Relaxed structures from a DFT study of these cases:
- an O vacancy with added H near the interface of nitrided SiO2 on the polar faces of 4H-SiC
- an O vacancy near the interface of nitrided SiO2 on the polar faces of 4H-SiC

They can include metastable forms and reference structures, such as a clean host or a free molecule. Learned potentials proposed many of the starting structures, and made any amorphous part.

A periodic cell (C83H3N13O61Si122, charge +2), relaxed in HSE06:
282
Lattice="11.0972 0 0 -0.4268 11.089 0 -0.4669 -0.38 26.8402" pbc="T T T"
C 7.99 0.7 0.562
C 2.032 2.061 0.731
C 3.29 7.293 0.705
C 0.208 7.945 0.694
C 10.131 2.938 0.819
C 6.339 6.519 0.763
N 5.008 1.378 0.95
C 1.216 5.059 0.886
N 8.375 8.788 0.912
N 5.407 9.568 0.893
N 10.545 10.971 0.921
N 7.097 3.608 0.994
N 4.195 4.285 0.997
N 9.25 5.824 1.032
N 2.452 10.25 0.965
Si 9.732 1.134 1.324
Si 5.028 7.856 1.299
Si 1.993 8.551 1.344
Si 10.047 9.288 1.308
Si 7.104 10.008 1.271
Si 1.579 0.325 1.374
Si 6.683 1.903 1.366
Si 3.761 2.59 1.379
Si 0.767 3.332 1.44
Si 8.777 4.137 1.447
Si 5.844 4.779 1.449
Si 2.947 5.518 1.44
Si 8.048 7.078 1.417
Si 4.14 10.759 1.38
Si -0.159 6.25 1.482
C 9.684 1.135 3.23
C 4.993 7.776 3.215
C 1.992 8.499 3.244
C 10.126 9.24 3.225
C 7.129 10.031 3.202
C 1.578 0.381 3.266
C 6.711 1.858 3.259
C 3.713 2.594 3.277
C 0.747 3.335 3.309
C 8.832 4.089 3.317
C 5.856 4.831 3.318
C 2.883 5.567 3.31
C -0.12 6.29 3.336
C 7.978 7.059 3.295
C 4.142 10.735 3.269
Si 6.276 0.142 3.884
Si 3.287 0.872 3.898
Si 0.3 1.606 3.89
Si 8.407 2.354 3.895
Si 5.427 3.092 3.903
Si 2.454 3.832 3.918
Si 10.548 4.563 3.928
Si 7.557 5.331 3.926
Si 4.583 6.066 3.911
Si 1.591 6.789 3.913
Si 9.689 7.541 3.91
Si 6.698 8.301 3.865
Si 3.709 9.008 3.869
Si 0.722 9.74 3.878
Si 8.838 10.488 3.85
C 6.274 0.141 5.791
C 3.289 0.877 5.798
C 0.299 1.611 5.788
C 8.411 2.354 5.794
C 5.431 3.097 5.798
C 2.447 3.838 5.807
C 10.548 4.572 5.813
C 7.556 5.328 5.812
C 4.579 6.067 5.802
C 1.587 6.795 5.808
C 9.686 7.541 5.802
C 6.693 8.286 5.779
C 3.709 9.007 5.782
C 0.726 9.739 5.782
C 8.835 10.483 5.763
Si 1.58 0.373 6.392
Si 9.689 1.113 6.385
Si 6.705 1.863 6.407
Si 3.726 2.604 6.405
Si 0.736 3.339 6.403
Si 8.832 4.088 6.398
Si 5.85 4.828 6.413
Si 2.875 5.568 6.41
Si -0.128 6.309 6.403
Si 7.976 7.055 6.41
Si 4.992 7.788 6.412
Si 2.006 8.517 6.417
Si 10.117 9.262 6.404
Si 7.127 10.002 6.398
Si 4.139 10.732 6.406
C 1.581 0.371 8.284
C 9.688 1.109 8.277
C 6.703 1.867 8.31
C 3.73 2.61 8.294
C 0.736 3.343 8.297
C 8.826 4.096 8.284
C 5.844 4.828 8.312
C 2.876 5.569 8.298
C -0.134 6.316 8.289
C 7.977 7.052 8.313
C 4.989 7.783 8.313
C 2.003 8.517 8.324
C 10.117 9.266 8.311
C 7.124 9.999 8.305
C 4.136 10.732 8.315
Si 10.095 2.845 8.846
Si -0.117 -0.101 8.918
Si 7.984 0.633 8.91
Si 4.991 1.371 8.921
Si 2.033 2.084 8.878
Si 7.125 3.601 8.913
Si 4.14 4.335 8.937
Si 1.163 5.104 8.88
Si 9.267 5.817 8.912
Si 6.269 6.554 8.933
Si 3.285 7.285 8.947
Si 0.291 8.027 8.941
Si 8.411 8.777 8.926
Si 5.415 9.499 8.933
Si 2.425 10.239 8.943
C 2.043 2.075 10.749
C 10.085 2.845 10.712
C -0.11 -0.091 10.847
C 7.984 0.64 10.83
C 4.98 1.371 10.836
C 7.132 3.605 10.826
C 1.162 5.117 10.751
C 9.271 5.821 10.829
C 6.272 6.553 10.839
C 8.412 8.787 10.832
C 5.408 9.49 10.845
C 4.143 4.337 10.856
C 3.275 7.279 10.863
C 0.276 8.025 10.86
C 2.414 10.235 10.864
Si 0.737 3.346 11.135
Si 9.711 1.148 11.381
Si 6.683 1.878 11.379
Si 8.865 4.091 11.37
Si 7.982 7.058 11.425
Si 7.112 9.997 11.426
Si 4.127 10.726 11.443
Si 1.591 0.404 11.495
Si 3.697 2.615 11.453
Si 5.855 4.835 11.466
Si 2.841 5.552 11.482
Si -0.118 6.287 11.481
Si 4.978 7.755 11.483
Si 1.98 8.501 11.48
Si 10.116 9.281 11.463
C 0.731 3.336 12.864
C 6.665 1.886 13.324
C 8.907 4.077 13.345
C 7.995 7.069 13.299
C 7.104 10.013 13.331
C 4.124 10.719 13.341
C 9.725 1.178 13.383
C 3.687 2.625 13.373
C 5.904 4.84 13.391
C 2.819 5.513 13.427
C -0.133 6.26 13.444
C 4.961 7.727 13.418
C 1.959 8.493 13.37
C 10.108 9.322 13.384
C 1.584 0.426 13.495
Si 8.393 2.381 13.565
Si 6.238 0.143 13.888
Si 0.387 1.862 13.905
Si 2.212 3.755 13.878
Si -0.354 4.399 13.897
Si 7.649 5.353 13.92
Si 3.67 8.984 13.928
Si 8.793 10.537 13.9
Si 3.326 0.901 13.996
Si 5.403 3.156 13.993
Si 9.677 7.587 13.958
Si 6.687 8.258 13.954
Si 4.542 5.965 14.057
Si 1.564 6.745 14.092
Si 0.719 9.749 14.074
C 0.737 3.314 15.187
H 6.714 8.302 15.442
O 7.992 5.435 15.524
O 3.638 0.99 15.621
O 3.484 8.963 15.55
O 8.54 10.748 15.578
N 6.254 0.378 15.666
O 4.55 5.649 15.692
N 9.501 7.792 15.667
N 5.429 3.096 15.755
N 0.735 9.436 15.815
N 1.637 6.81 15.867
Si 5.018 1.501 16.31
H 0.73 3.291 16.274
Si 2.135 8.451 16.3
Si 7.707 0.151 16.387
Si 9.003 6.328 16.432
O 10.374 5.458 16.692
Si -0.608 8.773 16.702
Si 5.028 4.497 16.75
Si 0.625 6.264 17.194
O 6.144 5.177 17.706
O 8.218 6.783 17.733
O 0.035 7.692 17.725
O 7.859 0.74 17.807
O 3.943 3.904 17.831
O 2.59 8.453 17.822
O 9.746 9.697 17.81
O 4.914 1.505 17.913
Si 6.896 6.341 18.541
O 1.166 5.657 18.61
O 5.982 7.667 18.718
O 0.315 0.62 18.796
Si 4.006 2.578 18.784
O 2.528 1.975 18.966
Si 10.047 10.453 19.22
Si 7.626 0.337 19.404
Si 2.471 8.848 19.374
O 6.041 10.299 19.381
O 2.108 10.421 19.406
Si 1.735 0.729 19.583
O 9.041 -0.259 19.795
Si 5.534 8.788 19.801
O 7.47 5.786 19.925
Si 0.694 6.362 20.046
O 3.947 8.735 20.001
O 7.447 1.739 20.14
O 10.155 6.201 20.119
O 1.431 7.826 20.08
O 4.646 2.782 20.231
O -0.347 9.798 20.55
Si 8.826 5.513 20.774
O 8.943 3.886 20.884
O 1.391 0.871 21.165
O 6.214 8.413 21.197
Si 7.933 2.715 21.372
O 1.202 5.656 21.406
Si 5.136 2.609 21.768
Si 0.209 10.67 21.837
O 6.554 3.384 21.9
O 7.577 10.427 22.141
O 5.459 1.073 22.177
O 8.573 6.145 22.223
O 8.652 1.822 22.507
Si 6.61 9.199 22.541
O 10.505 0.015 22.758
O 3.99 3.116 22.759
O 1.268 9.924 22.799
Si 8.958 0.311 23.009
Si 1.3 5.775 23.016
O 5.323 9.812 23.281
O 1.848 4.365 23.542
Si 7.745 6.614 23.511
O 2.34 6.921 23.462
O 7.378 8.174 23.472
Si 5.287 0.239 23.56
O 6.408 5.721 23.681
O -0.091 6.104 23.753
O 3.725 0.224 23.869
Si 3.195 3.662 24.049
Si 2.04 10.364 24.166
O 8.599 -0.008 24.565
O 4.587 7.32 24.684
O 6.14 0.87 24.8
O 4.213 4.681 24.778
Si 5.299 5.871 24.837
O 8.651 6.526 24.82
Si 2.994 7.529 24.8
O 2.568 9.061 24.93
O 1.515 0.141 25.131
O 2.656 2.54 25.081
Si 10.136 6.041 25.116
O -0.043 2.164 25.229
O 8.288 2.348 25.362
Si 7.604 0.858 25.527
O 9.983 4.465 25.492
Si 1.434 1.659 25.693
Si 9.743 2.906 25.841
O 2.549 6.72 26.142
O -0.288 7.135 26.145
O 6.111 5.881 26.225
H 0.788 4.684 26.637

A periodic cell (C83H3N13O61Si122, charge +1, net moment 1 μB), relaxed in HSE06:
282
Lattice="11.0972 0 0 -0.4268 11.089 0 -0.4669 -0.38 26.8402" pbc="T T T"
C 7.99 0.696 0.56
C 2.031 2.057 0.734
C 3.286 7.289 0.712
C 0.203 7.941 0.704
C 10.129 2.936 0.824
C 6.336 6.514 0.772
C 1.212 5.054 0.89
N 8.373 8.781 0.919
N 5.405 9.561 0.899
N 10.543 10.964 0.926
N 5.006 1.371 0.955
N 7.094 3.603 1.001
N 4.193 4.279 1.004
N 9.246 5.819 1.04
N 2.449 10.243 0.97
Si 9.729 1.129 1.329
Si 5.025 7.849 1.31
Si 10.045 9.282 1.321
Si 7.103 10.002 1.278
Si 1.577 0.319 1.38
Si 6.682 1.896 1.372
Si 3.76 2.583 1.388
Si 0.765 3.327 1.447
Si 2.945 5.512 1.446
Si 8.045 7.071 1.428
Si 1.99 8.545 1.355
Si 4.138 10.752 1.389
Si 8.774 4.131 1.458
Si 5.841 4.773 1.459
Si -0.163 6.244 1.491
C 9.682 1.127 3.234
C 4.991 7.767 3.223
C 10.124 9.232 3.233
C 7.127 10.023 3.208
C 1.577 0.372 3.271
C 6.71 1.849 3.264
C 3.712 2.584 3.283
C 0.745 3.327 3.315
C 8.83 4.08 3.325
C 5.855 4.822 3.325
C 2.88 5.558 3.316
C -0.122 6.281 3.342
C 7.976 7.05 3.303
C 1.99 8.49 3.252
C 4.14 10.726 3.275
Si 6.275 0.133 3.895
Si 3.285 0.862 3.908
Si 0.298 1.597 3.9
Si 8.406 2.345 3.905
Si 5.426 3.082 3.913
Si 2.452 3.823 3.928
Si 10.546 4.553 3.939
Si 7.555 5.322 3.939
Si 4.581 6.056 3.922
Si 1.589 6.78 3.924
Si 9.687 7.532 3.922
Si 6.696 8.292 3.877
Si 3.707 8.998 3.881
Si 0.72 9.732 3.889
Si 8.836 10.48 3.861
C 6.273 0.129 5.798
C 3.287 0.864 5.804
C 0.298 1.598 5.794
C 8.41 2.341 5.801
C 5.43 3.084 5.804
C 2.445 3.825 5.814
C 10.547 4.559 5.82
C 7.555 5.316 5.821
C 4.578 6.054 5.81
C 1.585 6.782 5.815
C 9.685 7.528 5.81
C 6.692 8.274 5.787
C 3.708 8.995 5.79
C 0.724 9.727 5.789
C 8.834 10.471 5.77
Si 1.578 0.361 6.405
Si 9.687 1.1 6.4
Si 6.704 1.85 6.422
Si 3.725 2.591 6.417
Si 0.734 3.326 6.416
Si 8.831 4.075 6.413
Si 5.849 4.815 6.428
Si 2.873 5.554 6.423
Si -0.131 6.295 6.418
Si 7.976 7.041 6.426
Si 4.992 7.775 6.425
Si 2.005 8.504 6.429
Si 10.115 9.249 6.418
Si 7.126 9.989 6.413
Si 4.138 10.719 6.418
C 1.581 0.355 8.29
C 9.687 1.094 8.286
C 6.703 1.852 8.319
C 3.73 2.594 8.301
C 0.733 3.326 8.304
C 8.824 4.078 8.291
C 5.845 4.811 8.321
C 2.875 5.552 8.305
C -0.137 6.298 8.299
C 7.979 7.034 8.324
C 4.99 7.767 8.32
C 2.002 8.5 8.331
C 10.116 9.251 8.318
C 7.124 9.984 8.312
C 4.136 10.716 8.321
Si -0.119 -0.115 8.936
Si 7.984 0.618 8.932
Si 4.992 1.356 8.938
Si 2.032 2.068 8.891
Si 10.091 2.828 8.867
Si 7.127 3.584 8.935
Si 1.161 5.086 8.894
Si 9.265 5.793 8.936
Si 6.269 6.537 8.946
Si 8.409 8.761 8.942
Si 5.417 9.484 8.947
Si 4.141 4.318 8.951
Si 3.285 7.269 8.958
Si 0.289 8.01 8.954
Si 2.425 10.224 8.955
C 10.082 2.825 10.725
C 7.985 0.622 10.84
C 4.985 1.354 10.841
C 2.042 2.057 10.756
C 7.134 3.586 10.838
C 1.162 5.096 10.759
C 9.268 5.786 10.849
C 6.272 6.534 10.845
C 8.412 8.767 10.841
C -0.113 -0.108 10.852
C 4.144 4.319 10.864
C 3.276 7.259 10.868
C 0.275 8.003 10.866
C 5.41 9.473 10.853
C 2.416 10.216 10.87
Si 0.732 3.325 11.148
Si 9.706 1.134 11.422
Si 6.692 1.862 11.418
Si 8.86 4.049 11.432
Si 7.985 7.035 11.439
Si 7.115 9.983 11.449
Si 1.589 0.384 11.504
Si 3.7 2.594 11.463
Si 5.86 4.815 11.478
Si 2.841 5.531 11.492
Si -0.122 6.262 11.494
Si 4.981 7.739 11.492
Si 1.98 8.481 11.486
Si 10.116 9.265 11.473
Si 4.13 10.711 11.455
C 0.728 3.315 12.875
C 6.654 1.864 13.313
C 7.997 7.044 13.308
C 7.107 9.996 13.347
C 9.732 1.15 13.36
C 3.684 2.606 13.378
C 8.895 4.022 13.391
C 5.904 4.823 13.396
C 2.82 5.491 13.433
C 4.965 7.71 13.416
C 1.961 8.469 13.373
C 10.113 9.296 13.385
C 4.123 10.697 13.35
C 1.589 0.405 13.497
C -0.134 6.233 13.45
Si 8.379 2.312 13.832
Si 6.234 0.133 13.916
Si 0.375 1.831 13.903
Si 2.208 3.73 13.886
Si -0.369 4.368 13.911
Si 7.657 5.324 13.937
Si 3.674 8.964 13.927
Si 8.809 10.524 13.921
Si 3.33 0.881 14.006
Si 5.407 3.132 13.993
Si 9.678 7.566 13.96
Si 6.693 8.243 13.971
Si 4.547 5.953 14.055
Si 1.562 6.72 14.091
Si 0.721 9.728 14.071
C 0.735 3.285 15.194
O 7.976 5.434 15.546
H 6.709 8.254 15.452
O 3.487 8.937 15.549
O 3.645 0.979 15.629
O 8.58 10.759 15.575
N 6.277 0.404 15.672
O 4.557 5.666 15.693
N 9.509 7.775 15.669
N 5.42 3.106 15.757
N 0.74 9.418 15.812
N 1.634 6.788 15.867
Si 7.87 0.65 16.165
Si 5.041 1.491 16.301
H 0.731 3.258 16.281
Si 2.134 8.43 16.289
Si 9.004 6.318 16.437
Si 5.034 4.508 16.744
O 10.373 5.441 16.7
Si -0.608 8.768 16.699
Si 0.621 6.255 17.193
O 7.933 1.008 17.696
O 6.141 5.192 17.714
O 8.239 6.774 17.749
O 0.032 7.681 17.725
O 3.941 3.934 17.828
O 2.587 8.426 17.812
O 9.782 9.702 17.81
O 4.918 1.53 17.91
Si 6.888 6.376 18.526
O 1.164 5.666 18.621
O 5.976 7.709 18.65
O 0.295 0.674 18.786
Si 4.001 2.599 18.761
O 2.52 1.997 18.924
Si 7.625 0.451 19.215
O 6.058 10.383 19.194
Si 10.025 10.503 19.193
Si 2.478 8.872 19.346
O 2.066 10.433 19.349
Si 1.727 0.756 19.543
O 9.004 -0.179 19.698
Si 5.558 8.892 19.679
O 7.445 5.859 19.94
O 3.973 8.831 19.941
Si 0.691 6.395 20.04
O 7.4 1.775 20.091
O 10.15 6.236 20.122
O 1.448 7.854 20.085
O 4.606 2.799 20.228
O -0.396 9.865 20.552
Si 8.813 5.534 20.748
O 8.92 3.904 20.81
O 1.426 0.898 21.136
O 6.256 8.538 21.076
Si 7.908 2.737 21.311
O 1.191 5.685 21.407
Si 5.125 2.633 21.75
Si 0.21 10.727 21.819
O 6.539 3.416 21.864
O 7.66 10.438 22.123
O 5.46 1.101 22.169
O 8.582 6.094 22.232
O 8.624 1.862 22.469
Si 6.648 9.237 22.461
O 10.542 0.133 22.76
O 3.994 3.134 22.764
O 1.256 9.955 22.783
Si 8.979 0.368 22.988
Si 1.294 5.787 23.014
O 5.367 9.838 23.229
O 7.36 8.159 23.377
Si 5.302 0.248 23.537
O 1.838 4.371 23.534
Si 7.739 6.61 23.488
O 2.345 6.92 23.467
O 6.401 5.723 23.69
O -0.091 6.119 23.763
O 3.741 0.212 23.858
Si 3.189 3.676 24.046
Si 2.037 10.375 24.149
O 8.617 0.034 24.545
O 4.585 7.335 24.701
O 6.144 0.869 24.793
O 4.196 4.702 24.783
Si 5.293 5.882 24.844
O 8.643 6.563 24.806
Si 2.989 7.537 24.805
O 2.548 9.066 24.917
O 1.522 0.157 25.122
O 2.654 2.554 25.081
Si 10.121 6.057 25.116
O -0.043 2.184 25.238
O 8.28 2.365 25.37
Si 7.607 0.867 25.52
O 9.962 4.481 25.493
Si 1.434 1.669 25.694
Si 9.737 2.919 25.848
O 2.54 6.731 26.147
O 6.106 5.88 26.232
O -0.299 7.139 26.153
H 0.782 4.682 26.641

A periodic cell (C83H3N13O61Si122), relaxed in HSE06:
282
Lattice="11.0972 0 0 -0.4268 11.089 0 -0.4669 -0.38 26.8402" pbc="T T T"
C 7.992 0.697 0.555
C 2.031 2.057 0.734
C 3.286 7.29 0.714
C 0.201 7.941 0.708
C 10.129 2.938 0.825
C 6.335 6.514 0.775
C 1.212 5.055 0.891
N 8.373 8.78 0.921
N 5.405 9.56 0.901
N 10.544 10.964 0.926
N 5.006 1.37 0.957
N 7.094 3.602 1.003
N 4.193 4.278 1.005
N 9.245 5.818 1.042
N 2.449 10.242 0.971
Si 9.729 1.129 1.331
Si 5.025 7.849 1.316
Si 10.045 9.282 1.327
Si 7.103 10.002 1.281
Si 1.577 0.319 1.384
Si 6.683 1.895 1.374
Si 3.76 2.582 1.393
Si 2.944 5.512 1.45
Si 8.044 7.071 1.434
Si 1.989 8.544 1.361
Si 4.138 10.751 1.394
Si 0.765 3.327 1.45
Si 8.773 4.13 1.463
Si 5.841 4.772 1.464
Si -0.164 6.244 1.496
C 9.682 1.125 3.234
C 4.991 7.765 3.226
C 10.124 9.23 3.236
C 7.128 10.022 3.209
C 1.577 0.371 3.272
C 6.711 1.846 3.265
C 3.712 2.583 3.285
C 0.745 3.325 3.316
C 8.829 4.079 3.327
C 5.855 4.82 3.328
C 2.88 5.557 3.317
C -0.122 6.279 3.345
C 7.976 7.049 3.306
C 1.989 8.489 3.255
C 4.14 10.724 3.277
Si 6.275 0.131 3.901
Si 3.285 0.86 3.914
Si 0.298 1.595 3.905
Si 8.406 2.342 3.912
Si 5.426 3.08 3.919
Si 2.452 3.821 3.934
Si 10.546 4.551 3.945
Si 7.555 5.32 3.946
Si 4.582 6.054 3.929
Si 1.588 6.778 3.931
Si 9.687 7.529 3.929
Si 6.697 8.29 3.884
Si 3.707 8.996 3.888
Si 0.72 9.73 3.896
Si 8.836 10.478 3.867
C 6.274 0.125 5.8
C 3.288 0.86 5.806
C 0.298 1.594 5.795
C 8.41 2.337 5.803
C 5.431 3.08 5.807
C 2.445 3.822 5.816
C 10.547 4.556 5.822
C 7.556 5.312 5.824
C 4.578 6.05 5.813
C 1.585 6.778 5.819
C 9.686 7.525 5.813
C 6.693 8.27 5.79
C 3.708 8.991 5.792
C 0.725 9.724 5.791
C 8.834 10.467 5.772
Si 1.579 0.357 6.413
Si 9.688 1.097 6.41
Si 6.705 1.846 6.432
Si 3.726 2.587 6.426
Si 0.734 3.321 6.425
Si 8.831 4.07 6.423
Si 5.85 4.81 6.438
Si 2.874 5.55 6.431
Si -0.131 6.29 6.428
Si 7.977 7.036 6.436
Si 4.992 7.771 6.433
Si 2.005 8.5 6.438
Si 10.115 9.246 6.427
Si 7.127 9.986 6.422
Si 4.139 10.716 6.427
C 1.582 0.349 8.292
C 9.688 1.088 8.288
C 6.704 1.846 8.321
C 3.731 2.588 8.303
C 0.733 3.32 8.306
C 8.825 4.072 8.294
C 5.847 4.805 8.325
C 2.876 5.546 8.308
C -0.137 6.291 8.305
C 7.981 7.027 8.329
C 4.991 7.762 8.323
C 2.003 8.495 8.334
C 10.117 9.245 8.32
C 7.126 9.979 8.315
C 4.137 10.711 8.322
Si -0.119 -0.121 8.948
Si 7.985 0.613 8.947
Si 4.994 1.35 8.949
Si 2.033 2.063 8.899
Si 10.089 2.821 8.881
Si 1.162 5.079 8.902
Si 7.13 3.576 8.951
Si 4.143 4.311 8.96
Si 9.264 5.783 8.953
Si 6.271 6.53 8.956
Si 3.286 7.263 8.967
Si 0.289 8.004 8.963
Si 8.41 8.755 8.953
Si 5.419 9.48 8.957
Si 2.427 10.219 8.964
C 10.08 2.816 10.73
C 7.986 0.615 10.842
C 4.988 1.348 10.841
C 2.043 2.05 10.759
C 7.137 3.578 10.845
C 1.163 5.088 10.762
C 6.274 6.527 10.849
C 8.413 8.758 10.845
C -0.111 -0.114 10.851
C 4.146 4.311 10.867
C 9.267 5.77 10.86
C 3.278 7.251 10.871
C 0.275 7.995 10.87
C 5.412 9.467 10.856
C 2.419 10.21 10.873
Si 0.728 3.316 11.156
Si 6.697 1.854 11.449
Si 7.988 7.025 11.449
Si 1.588 0.377 11.511
Si 9.705 1.128 11.452
Si 3.703 2.583 11.471
Si 8.859 4.027 11.478
Si 5.865 4.805 11.487
Si 2.843 5.522 11.499
Si -0.124 6.253 11.502
Si 4.985 7.734 11.498
Si 1.981 8.474 11.492
Si 10.116 9.262 11.483
Si 7.119 9.981 11.465
Si 4.135 10.708 11.467
C 0.726 3.308 12.881
C 9.731 1.145 13.344
C 6.662 1.858 13.306
C 7.998 7.034 13.313
C 3.684 2.598 13.381
C 8.891 3.996 13.421
C 5.906 4.815 13.398
C 2.822 5.481 13.436
C 4.968 7.703 13.416
C 1.964 8.46 13.375
C 10.114 9.289 13.389
C 7.11 9.991 13.351
C 4.126 10.689 13.356
C 1.593 0.398 13.499
C -0.133 6.224 13.453
Si 6.24 0.139 13.943
Si 0.358 1.815 13.898
Si 2.205 3.716 13.891
Si -0.381 4.354 13.918
Si 7.664 5.307 13.945
Si 3.68 8.96 13.927
Si 8.812 10.534 13.949
Si 3.336 0.874 14.014
Si 8.374 2.269 14.03
Si 5.421 3.112 13.99
Si 9.679 7.562 13.96
Si 6.699 8.244 13.977
Si 4.553 5.946 14.054
Si 1.562 6.709 14.088
Si 0.72 9.723 14.068
C 0.733 3.273 15.195
H 6.707 8.24 15.457
O 3.488 8.923 15.549
O 3.653 0.977 15.635
O 7.959 5.441 15.56
O 8.574 10.786 15.576
N 6.309 0.425 15.677
O 4.563 5.674 15.694
N 9.512 7.768 15.67
N 5.419 3.109 15.757
N 0.743 9.413 15.81
N 1.63 6.779 15.865
Si 7.954 0.909 16.022
Si 5.074 1.471 16.29
H 0.728 3.245 16.283
Si 2.132 8.42 16.279
Si 9 6.317 16.438
Si 5.04 4.508 16.734
O 10.367 5.436 16.708
Si -0.61 8.77 16.694
Si 0.615 6.255 17.188
O 7.956 1.131 17.619
O 6.137 5.2 17.721
O 0.03 7.681 17.724
O 3.942 3.948 17.825
O 8.247 6.774 17.758
O 2.584 8.409 17.805
O 9.794 9.703 17.812
O 4.923 1.538 17.905
Si 6.88 6.395 18.515
O 1.16 5.673 18.623
O 5.969 7.73 18.616
Si 3.999 2.602 18.736
O 0.28 0.705 18.775
O 2.513 2.006 18.89
Si 7.62 0.513 19.086
O 6.062 10.423 19.095
Si 10.001 10.537 19.172
Si 2.477 8.885 19.325
O 2.037 10.437 19.317
Si 1.72 0.77 19.512
O 8.976 -0.128 19.639
Si 5.565 8.948 19.611
O 7.429 5.903 19.948
O 3.98 8.882 19.906
O 7.365 1.79 20.042
Si 0.687 6.415 20.03
O 10.145 6.255 20.123
O 1.454 7.871 20.087
O 4.571 2.8 20.223
O -0.431 9.909 20.55
Si 8.804 5.54 20.727
O 8.904 3.909 20.753
O 6.264 8.605 21.014
O 1.443 0.915 21.113
Si 7.888 2.742 21.253
O 1.183 5.703 21.403
Si 5.119 2.642 21.73
O 6.53 3.43 21.828
Si 0.206 10.764 21.801
O 7.714 10.432 22.108
O 5.463 1.115 22.162
O 8.588 6.048 22.235
O 8.602 1.878 22.428
Si 6.67 9.255 22.413
O 10.561 0.202 22.758
O 4.002 3.143 22.766
O 1.244 9.977 22.77
Si 8.988 0.399 22.965
Si 1.292 5.794 23.007
O 5.403 9.855 23.209
O 7.354 8.141 23.312
Si 5.313 0.255 23.523
O 1.837 4.376 23.523
Si 7.738 6.6 23.468
O 2.348 6.921 23.466
O 6.398 5.721 23.694
O 3.751 0.204 23.846
O -0.088 6.126 23.767
Si 3.189 3.685 24.04
Si 2.035 10.384 24.133
O 8.621 0.062 24.524
O 4.584 7.345 24.704
O 6.143 0.876 24.79
O 4.188 4.715 24.784
Si 5.291 5.89 24.846
O 8.641 6.583 24.791
Si 2.986 7.543 24.803
O 2.536 9.071 24.903
O 1.529 0.168 25.114
O 2.654 2.564 25.078
Si 10.114 6.068 25.113
O -0.041 2.198 25.242
O 8.278 2.378 25.371
Si 7.609 0.876 25.511
O 9.953 4.491 25.493
Si 1.436 1.676 25.694
Si 9.736 2.929 25.85
O 2.537 6.742 26.148
O 6.103 5.884 26.234
O -0.306 7.145 26.155
H 0.78 4.684 26.642
